Relaxed surfaces of Cu3NiO6 (P2/m)

Miller indices refer to the conventional cell with roughly a = 5.7 Å, b = 2.9 Å, c = 5.9 Å, beta = 108.5°. A slab's termination, or an adsorbate's site, needn't be the most stable one. Unless it was free, the lattice is the bulk crystal's, which may come from another functional.

A (001) slab (12 Cu, 4 Ni and 24 O atoms, net moment 3.3 μB), relaxed in r2SCAN with the first 18 atoms held:
40
Lattice="5.814 0 0 -2.9067 5.7931 0 0 0 25.3717" pbc="T T F"
O 0 5.505 10.454
O 2.907 5.505 10.454
Cu 1.454 0.883 10.786
Cu 4.361 0.883 10.786
Cu 0 3.779 10.786
Cu 2.907 3.779 10.786
O 1.454 0.585 12.668
O 4.361 0.585 12.668
O 0 3.916 12.704
O 2.907 3.916 12.704
Cu 1.454 2.772 13.585
Cu 4.361 2.772 13.585
Ni 0 5.669 13.585
Ni 2.907 5.669 13.585
O 0 1.628 14.466
O 2.907 1.628 14.466
O -1.453 4.96 14.503
O 1.454 4.96 14.503
O 1.519 2.654 7.065
O 2.999 0.022 7.285
Ni 2.949 1.871 7.971
Ni 0.165 2.075 8.045
Cu 1.525 4.865 8.099
Cu -1.272 4.966 8.307
O 4.521 1.206 8.71
O 1.39 1.025 8.835
O 3.006 3.728 8.788
O -0.016 3.636 8.903
O 2.91 2.047 11.014
O -0.002 2.05 11.09
Cu -0.014 1.759 16.328
Cu 2.922 1.759 16.329
Cu -1.453 4.721 16.591
O 0.023 3.508 16.724
O 2.886 3.509 16.725
Cu 1.454 4.707 16.665
O -0.028 0.088 16.974
O 2.935 0.088 16.974
O 4.358 1.883 19.096
O 4.365 0.86 19.734

A (001) slab (12 Cu, 4 Ni and 24 O atoms, net moment 3.7 μB), relaxed in r2SCAN with the first 22 atoms held:
40
Lattice="5.814 0 0 -2.9067 5.7931 0 0 0 25.3717" pbc="T T F"
O 1.519 2.654 5.815
O 2.999 0.022 6.035
Ni 2.949 1.871 6.721
Ni 0.165 2.075 6.795
Cu 1.525 4.865 6.849
Cu -1.272 4.966 7.057
O 4.521 1.206 7.46
O 3.006 3.728 7.538
O 1.39 1.025 7.585
O -0.016 3.636 7.653
O 0 5.505 9.204
O 2.907 5.505 9.204
Cu 1.454 0.883 9.536
Cu 4.361 0.883 9.536
Cu 0 3.779 9.536
Cu 2.907 3.779 9.536
O 2.91 2.047 9.764
O -0.002 2.05 9.84
O 1.454 0.585 11.418
O 4.361 0.585 11.418
O 0 3.916 11.454
O 2.907 3.916 11.454
Cu 1.453 2.801 12.258
Cu 4.362 2.791 12.278
Ni 0.005 5.678 12.346
Ni 2.903 5.678 12.346
O 0.018 1.722 13.12
O 2.89 1.726 13.117
O -1.453 4.978 13.346
O 1.455 5.035 13.333
Cu -0.009 1.876 15
Cu 2.917 1.876 14.999
Cu -1.453 4.829 15.325
Cu 1.454 4.813 15.419
O 0.034 3.605 15.485
O 2.874 3.605 15.486
O -0.037 0.212 15.685
O 2.945 0.213 15.684
O 4.37 1.982 17.875
O 4.372 0.943 18.484

A (001) slab (12 Cu, 4 Ni and 24 O atoms, net moment 3.3 μB), relaxed in r2SCAN with the first 22 atoms held:
40
Lattice="5.814 0 0 -2.9067 5.7931 0 0 0 25.3717" pbc="T T F"
O 4.365 0.86 4.388
O 4.358 1.883 5.025
O -0.028 0.088 7.147
O 2.935 0.088 7.148
O 0.023 3.508 7.398
O 2.886 3.509 7.397
Cu -1.453 4.721 7.531
Cu 1.454 4.707 7.457
Cu -0.014 1.759 7.793
Cu 2.922 1.759 7.793
O -1.453 4.96 9.619
O 1.454 4.96 9.619
O 0 1.628 9.656
O 2.907 1.628 9.656
Cu 1.454 2.772 10.537
Cu 4.361 2.772 10.537
Ni 0 5.669 10.537
Ni 2.907 5.669 10.537
O 0 3.916 11.418
O 2.907 3.916 11.418
O 1.454 0.585 11.454
O 4.361 0.585 11.454
O -0.004 2.036 13.018
O 2.916 2.04 13.159
Cu 1.447 0.854 13.333
Cu -0.005 3.768 13.286
Cu 4.37 0.878 13.39
Cu 2.927 3.781 13.361
O 2.894 5.506 13.613
O 0.012 5.498 13.66
O -0.033 3.613 15.162
O 1.393 1 15.306
O 3.037 3.742 15.337
O 4.535 1.166 15.438
Cu -1.236 4.949 15.815
Ni 0.171 2.078 16.056
Cu 1.561 4.814 16.087
Ni 2.96 1.868 16.152
O 0.104 5.783 16.856
O 1.516 2.739 17.013

A (001) slab with OH added as an adsorbate (24 Cu, 1 H, 8 Ni and 49 O atoms, net moment 6.3 μB), relaxed in r2SCAN with the first 44 atoms held:
82
Lattice="2.9073 5.7931 0 -8.7207 5.7931 0 0 0 25.3717" pbc="T T F"
O -4.355 6.653 4.388
O 1.459 6.653 4.388
O -1.456 1.883 5.025
O -4.363 7.676 5.025
O -0.028 0.088 7.147
O -5.785 5.881 7.148
O -2.935 5.881 7.147
O 0.029 5.881 7.148
O -2.928 3.509 7.397
O 0.023 3.508 7.398
O -5.835 9.302 7.397
O -2.884 9.301 7.398
Cu -4.36 4.707 7.457
Cu -1.453 4.721 7.531
Cu 1.454 4.707 7.457
Cu -4.36 10.514 7.531
Cu -0.014 1.759 7.793
Cu -5.798 7.553 7.793
Cu -2.921 7.552 7.793
Cu 0.015 7.553 7.793
O -7.267 4.96 9.619
O -4.36 4.96 9.619
O -1.453 4.96 9.619
O 1.454 4.96 9.619
O 0 1.628 9.656
O -5.813 7.421 9.656
O -2.906 7.421 9.656
O 0.001 7.421 9.656
Cu -1.453 2.772 10.537
Ni -5.814 5.669 10.537
Ni -2.907 5.669 10.537
Ni 0 5.669 10.537
Cu -7.267 8.565 10.537
Cu -4.36 8.565 10.537
Cu -1.453 8.565 10.537
Ni -5.813 11.462 10.537
O -5.814 3.916 11.418
O -2.907 3.916 11.418
O 0 3.916 11.418
O -5.813 9.709 11.418
O -7.267 6.378 11.454
O -4.36 6.378 11.454
O -1.453 6.378 11.454
O 1.454 6.378 11.454
O -2.989 7.799 12.989
O -2.921 2.04 13.114
O 0.072 2.077 13.064
Cu -2.899 3.77 13.312
Cu 0.051 3.804 13.345
Cu -1.48 6.67 13.313
Cu -3.065 9.528 13.305
Cu -7.229 6.721 13.361
Cu 1.478 6.731 13.375
O -5.811 7.868 13.398
Cu -5.808 9.663 13.392
O -2.885 5.483 13.512
Cu -4.384 6.589 13.481
O -5.749 11.42 13.585
O 0.03 5.536 13.712
O -5.93 5.474 13.775
O -3.361 9.146 15.094
O -1.622 6.876 15.243
O 0.028 3.623 15.294
O -2.789 3.715 15.302
O -5.881 9.837 15.27
O -1.288 1.279 15.416
O -4.18 6.347 15.487
Cu -1.291 4.996 15.757
Cu 1.413 5.083 15.924
Cu -4.301 10.481 15.945
Ni 0.279 1.998 16.051
Cu -4.273 4.522 16.139
Ni -0.025 7.709 16.085
Ni -3.002 7.578 16.177
O -0.026 5.943 16.809
O -7.855 6.217 16.806
O -1.539 8.579 16.927
O -5.736 5.14 17.01
Ni -6.157 6.929 17.042
O -7.036 8.428 16.962
O -4.436 7.72 17.451
H -4.48 8.527 17.978

A (001) slab with OH added as an adsorbate (24 Cu, 1 H, 8 Ni and 49 O atoms, net moment 6.4 μB), relaxed in r2SCAN with the first 44 atoms held:
82
Lattice="2.9073 5.7931 0 -8.7207 5.7931 0 0 0 25.3717" pbc="T T F"
O -4.355 6.653 4.388
O 1.459 6.653 4.388
O -1.456 1.883 5.025
O -4.363 7.676 5.025
O -0.028 0.088 7.147
O -5.785 5.881 7.148
O -2.935 5.881 7.147
O 0.029 5.881 7.148
O -2.928 3.509 7.397
O 0.023 3.508 7.398
O -5.835 9.302 7.397
O -2.884 9.301 7.398
Cu -4.36 4.707 7.457
Cu -1.453 4.721 7.531
Cu 1.454 4.707 7.457
Cu -4.36 10.514 7.531
Cu -0.014 1.759 7.793
Cu -5.798 7.553 7.793
Cu -2.921 7.552 7.793
Cu 0.015 7.553 7.793
O -7.267 4.96 9.619
O -4.36 4.96 9.619
O -1.453 4.96 9.619
O 1.454 4.96 9.619
O 0 1.628 9.656
O -5.813 7.421 9.656
O -2.906 7.421 9.656
O 0.001 7.421 9.656
Cu -1.453 2.772 10.537
Ni -5.814 5.669 10.537
Ni -2.907 5.669 10.537
Ni 0 5.669 10.537
Cu -7.267 8.565 10.537
Cu -4.36 8.565 10.537
Cu -1.453 8.565 10.537
Ni -5.813 11.462 10.537
O -5.814 3.916 11.418
O -2.907 3.916 11.418
O 0 3.916 11.418
O -5.813 9.709 11.418
O -7.267 6.378 11.454
O -4.36 6.378 11.454
O -1.453 6.378 11.454
O 1.454 6.378 11.454
O -0.083 1.991 12.979
O -5.802 7.857 13.037
O -2.826 7.872 13.07
O -2.916 2.067 13.309
Cu -0.135 3.71 13.335
Cu -2.912 3.863 13.339
Cu -7.274 6.667 13.286
Cu -5.796 9.581 13.347
Cu -2.864 9.606 13.343
Cu -4.328 6.74 13.353
Cu -1.415 6.703 13.368
Cu 1.404 6.617 13.489
O -2.844 5.617 13.584
O -5.765 5.546 13.668
O -5.821 11.301 13.66
O -0.105 5.454 13.822
O -7.279 6.976 15.066
O -0.461 3.231 15.165
O -3.037 3.993 15.193
O -2.894 9.443 15.294
O -5.662 9.455 15.346
O -4.184 7.07 15.384
O 1.414 6.582 15.672
Cu -4.434 5.09 15.83
Ni -2.584 7.752 15.945
Cu -1.483 4.522 15.985
Cu -7.173 4.871 16.058
Ni -5.803 7.671 16.08
Ni 0.009 1.73 16.176
Cu 1.543 4.427 16.214
Ni -0.293 6.653 16.528
O -0.994 8.247 16.609
O -2.061 6.162 16.733
O -5.788 5.927 16.824
O -0.002 4.963 17.012
O -7.28 8.431 16.967
O -8.394 5.955 17.221
H -7.788 6.196 17.938

A (001) slab (24 Cu, 8 Ni and 48 O atoms, net moment 7 μB), relaxed in r2SCAN with the first 44 atoms held:
80
Lattice="2.9073 5.7931 0 -8.7207 5.7931 0 0 0 25.3717" pbc="T T F"
O -4.355 6.653 4.388
O 1.459 6.653 4.388
O -1.456 1.883 5.025
O -4.363 7.676 5.025
O -0.028 0.088 7.147
O -5.785 5.881 7.148
O -2.935 5.881 7.147
O 0.029 5.881 7.148
O -2.928 3.509 7.397
O 0.023 3.508 7.398
O -5.835 9.302 7.397
O -2.884 9.301 7.398
Cu -4.36 4.707 7.457
Cu -1.453 4.721 7.531
Cu 1.454 4.707 7.457
Cu -4.36 10.514 7.531
Cu -0.014 1.759 7.793
Cu -5.798 7.553 7.793
Cu -2.921 7.552 7.793
Cu 0.015 7.553 7.793
O -7.267 4.96 9.619
O -4.36 4.96 9.619
O -1.453 4.96 9.619
O 1.454 4.96 9.619
O 0 1.628 9.656
O -5.813 7.421 9.656
O -2.906 7.421 9.656
O 0.001 7.421 9.656
Cu -1.453 2.772 10.537
Ni -5.814 5.669 10.537
Ni -2.907 5.669 10.537
Ni 0 5.669 10.537
Cu -7.267 8.565 10.537
Cu -4.36 8.565 10.537
Cu -1.453 8.565 10.537
Ni -5.813 11.462 10.537
O -5.814 3.916 11.418
O -2.907 3.916 11.418
O 0 3.916 11.418
O -5.813 9.709 11.418
O -7.267 6.378 11.454
O -4.36 6.378 11.454
O -1.453 6.378 11.454
O 1.454 6.378 11.454
O 0.082 2.057 13.044
O -2.974 7.807 12.997
O -2.927 2.046 13.159
Cu 0.069 3.779 13.346
Cu -1.49 6.632 13.333
Cu -3.032 9.546 13.329
Cu -5.809 9.666 13.346
Cu -2.939 3.788 13.363
Cu -7.217 6.709 13.384
Cu -4.417 6.652 13.384
Cu 1.481 6.726 13.372
O -5.816 7.874 13.367
O -5.738 11.413 13.582
O -3.002 5.515 13.654
O 0.04 5.51 13.709
O -5.863 5.502 13.867
O -3.438 9.043 15.101
O -1.591 6.78 15.233
O -5.932 9.791 15.201
O 0.11 3.551 15.312
O -1.242 1.244 15.414
O -2.751 3.697 15.368
Cu -1.259 4.92 15.796
Cu 1.401 5.057 15.858
Ni 0.391 1.888 16.002
Cu -4.39 10.301 16.015
Ni 0.031 7.65 16.097
Ni -2.903 7.663 16.209
Cu -4.224 4.447 16.401
O -4.248 6.469 16.454
O -6.739 8.149 16.714
O 0.008 5.884 16.8
O -7.884 6.099 16.832
Ni -6.095 6.533 16.868
O -1.406 8.443 17.004
O -5.872 4.788 17.172

A (001) slab with O2H added as an adsorbate (24 Cu, 1 H, 8 Ni and 50 O atoms, net moment 4.3 μB), relaxed in r2SCAN with the first 44 atoms held:
83
Lattice="2.9073 5.7931 0 -8.7207 5.7931 0 0 0 25.3717" pbc="T T F"
O -4.355 6.653 4.388
O 1.459 6.653 4.388
O -1.456 1.883 5.025
O -4.363 7.676 5.025
O -0.028 0.088 7.147
O -5.785 5.881 7.148
O -2.935 5.881 7.147
O 0.029 5.881 7.148
O -2.928 3.509 7.397
O 0.023 3.508 7.398
O -5.835 9.302 7.397
O -2.884 9.301 7.398
Cu -4.36 4.707 7.457
Cu -1.453 4.721 7.531
Cu 1.454 4.707 7.457
Cu -4.36 10.514 7.531
Cu -0.014 1.759 7.793
Cu -5.798 7.553 7.793
Cu -2.921 7.552 7.793
Cu 0.015 7.553 7.793
O -7.267 4.96 9.619
O -4.36 4.96 9.619
O -1.453 4.96 9.619
O 1.454 4.96 9.619
O 0 1.628 9.656
O -5.813 7.421 9.656
O -2.906 7.421 9.656
O 0.001 7.421 9.656
Cu -1.453 2.772 10.537
Ni -5.814 5.669 10.537
Ni -2.907 5.669 10.537
Ni 0 5.669 10.537
Cu -7.267 8.565 10.537
Cu -4.36 8.565 10.537
Cu -1.453 8.565 10.537
Ni -5.813 11.462 10.537
O -5.814 3.916 11.418
O -2.907 3.916 11.418
O 0 3.916 11.418
O -5.813 9.709 11.418
O -7.267 6.378 11.454
O -4.36 6.378 11.454
O -1.453 6.378 11.454
O 1.454 6.378 11.454
O 0.049 2.055 13.064
O -2.871 7.822 13.17
Cu -2.937 3.849 13.266
O -5.811 7.854 13.337
Cu -2.836 9.596 13.332
Cu 0.098 3.796 13.352
Cu -7.271 6.714 13.414
Cu -4.356 6.658 13.403
Cu -5.702 9.635 13.367
O -2.968 2.091 13.516
Cu -1.47 6.676 13.487
Cu 1.469 6.734 13.529
O -5.877 5.568 13.801
O -5.768 11.37 13.806
O -2.89 5.518 13.874
O -0.058 5.541 13.962
O 0.58 3.537 15.173
O -5.299 3.705 15.178
O -4.881 9.372 15.438
O -1.094 1.543 15.663
Cu 0 5.206 15.892
Ni 0.588 1.884 16.024
Cu -6.503 4.871 15.951
O -3.263 6.991 16.032
Ni -4.958 7.593 16.161
Ni -1.905 8.101 16.191
Ni -2.35 2.585 16.421
O -1.789 4.315 16.379
Cu -3.47 5.152 16.508
O -0.515 6.942 16.492
O -7.925 5.881 16.595
Cu -6.158 10.089 16.557
O -6.543 8.2 16.735
O -5.186 5.87 16.765
O -3.799 3.446 17.163
O 1.095 4.998 17.504
H -1.267 4.396 18.148
O 0.521 3.938 18.314
O -0.621 4.476 18.893

A (001) slab (24 Cu, 8 Ni and 48 O atoms, net moment 5.1 μB), relaxed in r2SCAN with the first 44 atoms held:
80
Lattice="2.9073 5.7931 0 -8.7207 5.7931 0 0 0 25.3717" pbc="T T F"
O -4.355 6.653 4.388
O 1.459 6.653 4.388
O -1.456 1.883 5.025
O -4.363 7.676 5.025
O -0.028 0.088 7.147
O -5.785 5.881 7.148
O -2.935 5.881 7.147
O 0.029 5.881 7.148
O -2.928 3.509 7.397
O 0.023 3.508 7.398
O -5.835 9.302 7.397
O -2.884 9.301 7.398
Cu -4.36 4.707 7.457
Cu -1.453 4.721 7.531
Cu 1.454 4.707 7.457
Cu -4.36 10.514 7.531
Cu -0.014 1.759 7.793
Cu -5.798 7.553 7.793
Cu -2.921 7.552 7.793
Cu 0.015 7.553 7.793
O -7.267 4.96 9.619
O -4.36 4.96 9.619
O -1.453 4.96 9.619
O 1.454 4.96 9.619
O 0 1.628 9.656
O -5.813 7.421 9.656
O -2.906 7.421 9.656
O 0.001 7.421 9.656
Cu -1.453 2.772 10.537
Ni -5.814 5.669 10.537
Ni -2.907 5.669 10.537
Ni 0 5.669 10.537
Cu -7.267 8.565 10.537
Cu -4.36 8.565 10.537
Cu -1.453 8.565 10.537
Ni -5.813 11.462 10.537
O -5.814 3.916 11.418
O -2.907 3.916 11.418
O 0 3.916 11.418
O -5.813 9.709 11.418
O -7.267 6.378 11.454
O -4.36 6.378 11.454
O -1.453 6.378 11.454
O 1.454 6.378 11.454
O 0.058 2.052 13.056
O -2.869 7.825 13.172
Cu -5.725 3.804 13.339
Cu -2.93 3.846 13.272
O -5.813 7.853 13.339
Cu 0.103 3.794 13.354
Cu -7.265 6.708 13.417
Cu -4.359 6.666 13.402
Cu -5.704 9.632 13.351
O -2.961 2.084 13.513
Cu -1.468 6.675 13.488
Cu 1.475 6.721 13.524
O -5.868 5.567 13.816
O -5.758 11.359 13.806
O -2.901 5.529 13.851
O -0.072 5.532 13.973
O 0.657 3.532 15.154
O -5.222 3.696 15.181
O -4.789 9.355 15.469
O -1.017 1.551 15.6
Cu 0.091 5.174 15.924
Ni 0.648 1.876 16.01
Cu -6.429 4.852 15.972
O -1.777 4.285 16.133
O -3.186 6.985 16.053
Ni -4.884 7.593 16.19
Ni -1.81 8.076 16.174
Ni -2.263 2.574 16.377
Cu -3.405 5.134 16.46
O -0.409 6.913 16.527
Cu -6.105 10.098 16.514
O -7.867 5.862 16.604
O -6.486 8.203 16.714
O -5.114 5.861 16.775
O -3.703 3.432 17.137
O 1.183 4.922 17.334

A (001) slab with OH added as an adsorbate (24 Cu, 1 H, 8 Ni and 49 O atoms, net moment 2.9 μB), relaxed in r2SCAN with the first 44 atoms held:
82
Lattice="2.9073 5.7931 0 -8.7207 5.7931 0 0 0 25.3717" pbc="T T F"
O -4.355 6.653 4.388
O 1.459 6.653 4.388
O -1.456 1.883 5.025
O -4.363 7.676 5.025
O -0.028 0.088 7.147
O -5.785 5.881 7.148
O -2.935 5.881 7.147
O 0.029 5.881 7.148
O -2.928 3.509 7.397
O 0.023 3.508 7.398
O -5.835 9.302 7.397
O -2.884 9.301 7.398
Cu -4.36 4.707 7.457
Cu -1.453 4.721 7.531
Cu 1.454 4.707 7.457
Cu -4.36 10.514 7.531
Cu -0.014 1.759 7.793
Cu -5.798 7.553 7.793
Cu -2.921 7.552 7.793
Cu 0.015 7.553 7.793
O -7.267 4.96 9.619
O -4.36 4.96 9.619
O -1.453 4.96 9.619
O 1.454 4.96 9.619
O 0 1.628 9.656
O -5.813 7.421 9.656
O -2.906 7.421 9.656
O 0.001 7.421 9.656
Cu -1.453 2.772 10.537
Ni -5.814 5.669 10.537
Ni -2.907 5.669 10.537
Ni 0 5.669 10.537
Cu -7.267 8.565 10.537
Cu -4.36 8.565 10.537
Cu -1.453 8.565 10.537
Ni -5.813 11.462 10.537
O -5.814 3.916 11.418
O -2.907 3.916 11.418
O 0 3.916 11.418
O -5.813 9.709 11.418
O -7.267 6.378 11.454
O -4.36 6.378 11.454
O -1.453 6.378 11.454
O 1.454 6.378 11.454
O -2.905 2.063 12.962
O -2.938 7.859 13.009
O 0.078 2.044 13.054
O -5.883 7.844 13.115
Cu -1.456 6.675 13.284
Cu 1.471 6.7 13.348
Cu -2.974 9.593 13.347
Cu -2.915 3.783 13.357
Cu 0.048 3.783 13.356
Cu -7.269 6.686 13.404
Cu -4.385 6.69 13.373
Cu -5.823 9.599 13.372
O -2.92 5.519 13.69
O 0.016 5.52 13.678
O -5.88 5.542 13.777
O -5.756 11.346 13.795
O -1.473 7.09 15.055
O -1.459 1.552 15.161
O -2.925 3.661 15.346
O -4.362 7.131 15.282
O 0.068 3.609 15.361
O -5.843 9.385 15.423
O -3.012 9.418 15.355
Cu -1.413 4.814 15.969
Cu 1.452 4.78 16.033
Cu -4.419 10.562 16
Ni 0.026 1.789 16.076
Cu -4.426 4.763 16.079
Ni -5.884 7.571 16.108
Ni -0.064 7.637 16.086
Ni -2.88 7.7 16.129
O -0.013 0.032 16.658
O -5.947 5.806 16.678
O 0.057 5.846 16.706
O -2.892 5.866 16.902
O -7.3 7.984 17.019
O -1.448 8.222 17.134
H -2.738 5.882 17.856

A (001) slab (24 Cu, 8 Ni and 48 O atoms, net moment 4.7 μB), relaxed in r2SCAN with the first 44 atoms held:
80
Lattice="2.9073 5.7931 0 -8.7207 5.7931 0 0 0 25.3717" pbc="T T F"
O -4.355 6.653 4.388
O 1.459 6.653 4.388
O -1.456 1.883 5.025
O -4.363 7.676 5.025
O -0.028 0.088 7.147
O -5.785 5.881 7.148
O -2.935 5.881 7.147
O 0.029 5.881 7.148
O -2.928 3.509 7.397
O 0.023 3.508 7.398
O -5.835 9.302 7.397
O -2.884 9.301 7.398
Cu -4.36 4.707 7.457
Cu -1.453 4.721 7.531
Cu 1.454 4.707 7.457
Cu -4.36 10.514 7.531
Cu -0.014 1.759 7.793
Cu -5.798 7.553 7.793
Cu -2.921 7.552 7.793
Cu 0.015 7.553 7.793
O -7.267 4.96 9.619
O -4.36 4.96 9.619
O -1.453 4.96 9.619
O 1.454 4.96 9.619
O 0 1.628 9.656
O -5.813 7.421 9.656
O -2.906 7.421 9.656
O 0.001 7.421 9.656
Cu -1.453 2.772 10.537
Ni -5.814 5.669 10.537
Ni -2.907 5.669 10.537
Ni 0 5.669 10.537
Cu -7.267 8.565 10.537
Cu -4.36 8.565 10.537
Cu -1.453 8.565 10.537
Ni -5.813 11.462 10.537
O -5.814 3.916 11.418
O -2.907 3.916 11.418
O 0 3.916 11.418
O -5.813 9.709 11.418
O -7.267 6.378 11.454
O -4.36 6.378 11.454
O -1.453 6.378 11.454
O 1.454 6.378 11.454
O 0.082 2.033 13.039
O -2.93 2.048 13.07
O -2.934 7.864 13.078
O -5.865 7.849 13.187
Cu -2.916 3.787 13.338
Cu 0.089 3.765 13.35
Cu -1.471 6.649 13.327
Cu -2.991 9.612 13.321
Cu -7.265 6.692 13.411
Cu -4.382 6.695 13.383
Cu 1.475 6.697 13.363
Cu -5.807 9.608 13.378
O -2.949 5.518 13.587
O 0.024 5.498 13.706
O -5.868 5.562 13.777
O -5.745 11.348 13.816
O -1.414 1.553 15.189
O -2.864 3.787 15.325
O -1.558 6.769 15.296
O -3.04 9.451 15.28
O 0.186 3.544 15.368
O -4.203 6.965 15.481
O -5.767 9.351 15.468
Cu -1.215 4.918 15.751
Cu -4.416 4.919 15.868
Cu -4.391 10.563 16.016
Ni 0.084 1.765 16.093
Cu 1.541 4.731 16.081
Ni 0.012 7.701 16.11
Ni -2.753 7.846 16.104
Ni -5.801 7.551 16.167
O -8.691 5.808 16.7
O -5.904 5.784 16.681
O 0.175 5.808 16.722
O -7.243 7.958 17.035
O -1.394 8.357 17.089
